Relaxed structures: Fd-3m HfMo2(110) on R-3c LaAlO3(11-20)

1 cell of HfMo2(110) on 1 of LaAlO3(11-20), with [1-10] along [1-10-1]; the film is strained by +0.4% and +0.1% in the plane and −0.3% along its normal. The learned potential PET-MAD placed the film on the substrate, for up to three pairs of terminations. DFT then relaxed up to 6 Å on each side of the interface, with the rest of the substrate held and the rest of the film rigid, and the same atoms of each slab alone.

The interface (14 Al, 10 Hf, 14 La, 20 Mo and 42 O atoms), relaxed in r2SCAN+rVV10:
100
Lattice="5.3394 0 0 -0.0204 7.5582 0 0 0 44.8" pbc="T T F"
O 3.661 0.018 6.636
O 1.663 3.761 6.633
O -0.013 5.671 7.54
La 2.662 1.891 7.601
La 2.653 5.672 7.56
O -0.005 1.888 7.664
Al 0.2 3.797 7.726
Al 5.107 7.542 7.727
O 3.891 3.825 8.736
O 1.415 7.513 8.745
O 1.177 3.83 9.236
O 4.129 7.504 9.236
O 2.667 1.89 10.22
Al 2.667 0.007 10.324
La -0.005 1.89 10.327
Al 2.662 3.771 10.323
La -0.015 5.671 10.347
O 2.654 5.668 10.415
O 1.22 0.08 11.54
O 4.11 3.7 11.538
O 3.873 0.086 11.805
O 1.455 3.691 11.806
O -0.015 5.669 12.85
Al 0 0 13.001
La 2.665 1.89 13.001
Al -0.01 3.779 13.001
La 2.654 5.669 13.001
O -0.005 1.89 13.151
O 3.919 3.885 14.263
O 1.39 7.452 14.263
O 1.249 3.885 14.414
O 4.06 7.452 14.414
O 2.665 1.89 15.525
Al 2.67 0 15.676
La -0.005 1.89 15.676
Al 2.659 3.779 15.676
La -0.015 5.669 15.676
O 2.654 5.669 15.826
O 1.26 0.106 16.938
O 4.07 3.673 16.938
O 3.929 0.106 17.088
O 1.4 3.673 17.088
O -0.015 5.669 18.2
Al 0 0 18.351
La 2.665 1.89 18.351
Al -0.01 3.779 18.351
La 2.654 5.669 18.351
O -0.005 1.89 18.501
O 3.911 3.878 19.609
O 1.427 7.444 19.568
O 1.24 3.886 19.789
O 4.089 7.474 19.811
O 2.647 1.891 20.863
Al 2.648 0.025 21.038
La 5.321 1.898 21.015
Al 2.662 3.761 21.042
La -0.011 5.676 21.008
O 2.679 5.675 21.166
O 1.145 0.113 22.164
O 4.075 3.629 22.289
O 1.413 3.682 22.519
O 3.863 0.158 22.578
O 5.257 5.66 23.491
Al 5.28 3.814 23.682
La 2.692 5.652 23.655
Al 0.021 7.547 23.702
La 2.638 1.89 23.868
O 0.058 1.924 24.041
O 1.599 7.428 24.607
O 3.908 3.734 25.005
Hf 5.258 2.383 26.336
Mo 1.283 7.133 26.549
Hf 2.671 4.236 26.629
Mo 4.011 7.103 26.693
Mo 2.631 1.415 27.733
Mo 5.311 5.227 27.818
Hf 5.315 0.526 29.134
Mo 1.295 3.313 29.105
Mo 3.974 3.318 29.099
Hf 2.637 6.178 29.165
Mo 2.648 1.453 30.46
Mo 5.303 5.22 30.467
Hf 5.315 2.402 31.787
Hf 2.64 4.292 31.787
Mo 1.298 7.126 31.787
Mo 3.967 7.126 31.787
Mo 2.648 1.457 33.115
Mo 5.307 5.236 33.115
Hf 5.321 0.516 34.436
Mo 1.31 3.347 34.415
Mo 3.979 3.348 34.417
Hf 2.636 6.185 34.437
Mo 5.312 5.212 35.749
Mo 2.65 1.483 35.751
Hf 5.32 2.412 37.023
Hf 2.647 4.287 37.028
Mo 1.304 7.123 37.101
Mo 3.972 7.125 37.097
Mo 2.661 1.484 38.189
Mo 5.32 5.203 38.194

The strained slab of Fd-3m HfMo2(110) alone (10 Hf and 20 Mo atoms), relaxed in r2SCAN+rVV10:
30
Lattice="5.3394 0 0 -0.0204 7.5582 0 0 0 25.6" pbc="T T F"
Mo 4.043 7.12 7.003
Mo 1.373 7.301 7.002
Hf -0.004 2.446 7.096
Hf 2.659 4.413 7.095
Mo 2.66 1.499 8.201
Mo 5.316 5.357 8.203
Hf 5.328 0.572 9.551
Mo 1.3 3.444 9.554
Mo 3.97 3.415 9.554
Hf 2.642 6.287 9.55
Mo 2.649 1.54 10.905
Mo 5.309 5.321 10.905
Hf 5.319 2.485 12.212
Hf 2.644 4.375 12.212
Mo 1.301 7.209 12.212
Mo 3.971 7.209 12.212
Mo 2.651 1.54 13.54
Mo 5.311 5.32 13.54
Mo 1.313 3.43 14.84
Mo 3.982 3.431 14.842
Hf 5.324 0.599 14.861
Hf 2.64 6.268 14.863
Mo 2.654 1.566 16.176
Mo 5.315 5.295 16.174
Hf 5.324 2.495 17.448
Hf 2.651 4.37 17.453
Mo 1.307 7.206 17.526
Mo 3.975 7.208 17.522
Mo 2.665 1.568 18.614
Mo 5.324 5.286 18.619

The interface (14 Al, 10 Hf, 14 La, 20 Mo and 42 O atoms), relaxed in r2SCAN+rVV10:
100
Lattice="5.3394 0 0 -0.0204 7.5582 0 0 0 44.8" pbc="T T F"
O 1.657 0.021 6.617
O 1.631 3.772 6.661
O 5.159 5.679 7.463
La 2.603 1.896 7.604
O 5.227 1.883 7.63
La 2.596 5.682 7.585
Al 0.139 3.81 7.731
Al 0.149 7.535 7.708
O 3.912 3.824 8.813
O 3.961 7.517 8.892
O 1.243 7.45 9.133
O 1.189 3.871 9.202
O 2.647 1.891 10.204
Al 2.665 0.006 10.329
La 5.32 1.877 10.332
Al 2.667 3.773 10.328
O 2.71 5.666 10.447
La 5.282 5.689 10.356
O 4.091 3.672 11.571
O 1.333 0.093 11.682
O 3.996 0.099 11.676
O 1.436 3.693 11.791
O -0.015 5.669 12.855
Al 0 0 13.006
La 2.665 1.89 13.006
Al -0.01 3.779 13.006
La 2.654 5.669 13.006
O -0.005 1.89 13.156
O 3.919 3.885 14.268
O 1.39 7.452 14.268
O 1.249 3.885 14.419
O 4.06 7.452 14.419
O 2.665 1.89 15.53
Al 2.67 0 15.681
La -0.005 1.89 15.681
Al 2.659 3.779 15.681
La -0.015 5.669 15.681
O 2.654 5.669 15.831
O 1.26 0.106 16.943
O 4.07 3.673 16.943
O 3.929 0.106 17.093
O 1.4 3.673 17.093
O -0.015 5.669 18.205
Al 0 0 18.355
La 2.665 1.89 18.355
Al -0.01 3.779 18.355
La 2.654 5.669 18.355
O -0.005 1.89 18.506
O 1.431 7.445 19.572
O 3.942 3.889 19.651
O 1.268 3.886 19.759
O 4.092 7.459 19.817
O 2.686 1.89 20.854
Al 2.651 0.027 21.048
La 5.312 1.914 21.022
Al 2.657 3.757 21.049
La -0.004 5.675 21.007
O 2.667 5.673 21.186
O 1.135 0.139 22.156
O 1.377 3.644 22.431
O 4.034 3.638 22.39
O 3.851 0.135 22.59
O 5.281 5.662 23.496
Al 0.043 3.811 23.691
La 2.717 5.639 23.667
Al 0.034 7.556 23.675
La 2.676 1.911 23.915
O 5.288 1.906 24.055
O 1.603 7.443 24.607
O 1.296 3.791 25.096
Hf 5.29 2.439 26.364
Mo 1.222 7.215 26.55
Hf 2.602 4.233 26.655
Mo 3.998 7.071 26.699
Mo 2.583 1.415 27.741
Mo 5.249 5.237 27.867
Hf 5.254 0.538 29.144
Mo 1.245 3.342 29.125
Mo 3.92 3.316 29.128
Hf 2.572 6.196 29.17
Mo 2.587 1.471 30.47
Mo 5.235 5.244 30.485
Hf 5.252 2.417 31.805
Hf 2.577 4.307 31.805
Mo 1.234 7.141 31.805
Mo 3.904 7.141 31.805
Mo 2.585 1.472 33.133
Mo 5.244 5.252 33.133
Mo 1.246 3.362 34.433
Mo 3.916 3.363 34.435
Hf 5.257 0.531 34.454
Hf 2.573 6.2 34.455
Mo 2.587 1.498 35.769
Mo 5.248 5.227 35.767
Hf 5.257 2.427 37.041
Hf 2.584 4.303 37.046
Mo 1.24 7.138 37.119
Mo 3.908 7.14 37.115
Mo 2.598 1.5 38.207
Mo 5.257 5.218 38.212

The interface (14 Al, 10 Hf, 14 La, 20 Mo and 42 O atoms), relaxed in r2SCAN+rVV10:
100
Lattice="5.3394 0 0 -0.0204 7.5582 0 0 0 44.8" pbc="T T F"
O 1.689 0.021 6.622
O 3.636 3.759 6.624
O -0.015 5.668 7.517
O -0.003 1.89 7.65
La 2.665 1.893 7.607
La 2.654 5.67 7.563
Al 5.11 3.799 7.712
Al 0.199 7.539 7.711
O 1.404 3.832 8.776
O 3.905 7.505 8.772
O 4.12 3.844 9.201
O 1.188 7.489 9.2
O 2.665 1.889 10.209
Al 2.655 0.007 10.326
La 5.334 1.892 10.331
Al 2.674 3.772 10.327
La 5.323 5.67 10.345
O 2.656 5.67 10.432
O 4.045 0.082 11.62
O 1.286 3.697 11.622
O 1.388 0.105 11.729
O 3.943 3.671 11.729
O -0.015 5.669 12.854
Al 0 0 13.004
La 2.665 1.89 13.004
Al -0.01 3.779 13.004
La 2.654 5.669 13.004
O -0.005 1.89 13.155
O 3.919 3.885 14.267
O 1.39 7.452 14.267
O 1.249 3.885 14.417
O 4.06 7.452 14.417
O 2.665 1.89 15.529
Al 2.67 0 15.679
La -0.005 1.89 15.679
Al 2.659 3.779 15.679
La -0.015 5.669 15.679
O 2.654 5.669 15.83
O 1.26 0.106 16.941
O 4.07 3.673 16.941
O 3.929 0.106 17.092
O 1.4 3.673 17.092
O -0.015 5.669 18.203
Al 0 0 18.354
La 2.665 1.89 18.354
Al -0.01 3.779 18.354
La 2.654 5.669 18.354
O -0.005 1.89 18.504
O 1.348 3.915 19.661
O 4.014 3.869 19.729
O 1.325 7.446 19.696
O 3.997 7.445 19.708
O 2.647 1.889 20.849
Al 2.689 0.021 21.046
La 5.321 1.886 21.025
Al 2.621 3.755 21.045
La -0.005 5.659 21.006
O 2.682 5.664 21.186
O 1.161 3.646 22.215
O 4.042 0.178 22.346
O 1.379 0.105 22.468
O 3.88 3.614 22.547
O 5.257 5.68 23.491
Al 0.036 3.791 23.721
La 2.69 5.689 23.656
Al 5.263 7.528 23.69
La 2.633 1.893 23.873
O 0.065 1.853 24.065
O 1.619 3.919 24.633
O 3.918 0.043 25.029
Hf 5.252 1.396 26.344
Mo 1.271 4.205 26.565
Hf 2.648 7.103 26.637
Mo 4.009 4.228 26.691
Mo 2.616 2.363 27.744
Mo 5.293 6.109 27.83
Mo 1.29 0.466 29.115
Mo 3.97 0.46 29.108
Hf 5.293 3.252 29.144
Hf 2.627 5.158 29.175
Mo 2.633 2.327 30.47
Mo 5.289 6.116 30.477
Hf 5.306 1.377 31.797
Mo 1.294 4.211 31.797
Mo 3.963 4.211 31.797
Hf 2.621 7.046 31.797
Mo 2.634 2.322 33.125
Mo 5.293 6.101 33.125
Mo 1.305 0.433 34.428
Mo 3.975 0.433 34.425
Hf 5.302 3.27 34.447
Hf 2.626 5.16 34.446
Mo 2.638 2.297 35.76
Mo 5.296 6.127 35.761
Hf 5.312 1.373 37.038
Hf 2.626 7.056 37.033
Mo 1.298 4.21 37.107
Mo 3.969 4.208 37.111
Mo 2.646 2.288 38.204
Mo 5.306 6.128 38.199
